Relaxed structures from a DFT study of the reaction H2* → 2 H* on Si-terminated tetragonal MoSi2(112) precovered with 9.7 H per nm²

They can include metastable forms and reference structures, such as a clean host or a free molecule. Learned potentials proposed many of the starting structures, and made any amorphous part.

A slab (H12Mo24Si60), relaxed in rev-vdW-DF2 with the first 48 atoms held:
96
Lattice="12.8556 0 0 -3.222 9.6417 0 0 0 25" pbc="T T F"
Si 3.178 3.18 6
Si 9.606 3.18 6
Si -0.039 6.394 6
Si 6.389 6.394 6
Si 3.172 9.608 6
Si 9.6 9.608 6
Si 5.609 2.397 6.673
Si 12.036 2.397 6.673
Si 2.392 5.611 6.673
Si 8.82 5.611 6.673
Si -0.825 8.825 6.673
Si 5.603 8.825 6.673
Mo 1.581 1.583 7.321
Mo 8.009 1.583 7.321
Mo 4.793 4.797 7.321
Mo 11.22 4.797 7.321
Mo 1.576 8.011 7.321
Mo 8.004 8.011 7.321
Si 3.982 0.769 7.968
Si 10.41 0.769 7.968
Si 0.765 3.983 7.968
Si 7.193 3.983 7.968
Si 3.977 7.197 7.968
Si 10.404 7.197 7.968
Si 3.196 3.199 8.641
Si 9.624 3.199 8.641
Si -0.02 6.413 8.641
Si 6.407 6.413 8.641
Si 3.191 9.627 8.641
Si 9.619 9.627 8.641
Mo 5.597 2.385 9.289
Mo 12.024 2.385 9.289
Mo 2.38 5.599 9.289
Mo 8.808 5.599 9.289
Mo -0.836 8.813 9.289
Mo 5.591 8.813 9.289
Si 1.57 1.571 9.937
Si 7.997 1.571 9.937
Si 4.781 4.785 9.937
Si 11.209 4.785 9.937
Si 1.564 7.999 9.937
Si 7.992 7.999 9.937
Si 4 0.787 10.609
Si 10.428 0.787 10.609
Si 0.784 4.001 10.609
Si 7.212 4.001 10.609
Si 3.995 7.215 10.609
Si 10.423 7.215 10.609
Mo 3.202 3.176 11.272
Mo 9.613 3.191 11.317
Mo -0.044 6.425 11.278
Mo 6.431 6.402 11.33
Mo 3.175 9.632 11.271
Mo 9.616 9.614 11.276
Si 5.607 2.374 11.876
Si 12.031 2.398 11.896
Si 2.383 5.615 11.868
Si 8.8 5.631 11.944
Si -0.829 8.84 11.875
Si 5.627 8.798 11.912
Si 7.99 1.553 12.636
Si -1.575 4.808 12.644
Si 4.748 4.781 12.607
Si 8.068 8.047 12.625
Si 1.586 1.591 12.708
Si 1.577 7.999 12.707
Mo 0.804 4.01 13.124
Mo 3.985 7.222 13.122
Mo 3.99 0.8 13.216
Mo 10.439 0.789 13.213
Mo 7.203 3.977 13.226
Mo -2.388 7.245 13.211
Si 3.09 9.616 13.847
Si 9.624 9.572 13.846
Si 9.682 3.108 13.886
Si 3.147 3.228 13.853
Si 0.024 6.332 13.856
Si 6.218 6.419 13.889
Si -0.399 2.211 14.524
Si 5.435 2.612 14.485
Si 9.319 5.38 14.484
Si 2.465 5.689 14.515
Si -0.54 8.636 14.503
Si 5.327 9.204 14.51
H 7.912 3.075 14.601
H 7.331 7.186 14.62
H 6.587 4.95 14.663
H 10.327 0.213 14.869
H 3.536 0.62 14.904
H 10.217 6.921 14.928
H 8.908 5.408 15.932
H -0.509 2.147 16.028
H 5.494 2.543 15.986
H 2.385 5.588 16.019
H -0.662 8.594 16
H 5.305 9.123 16.01
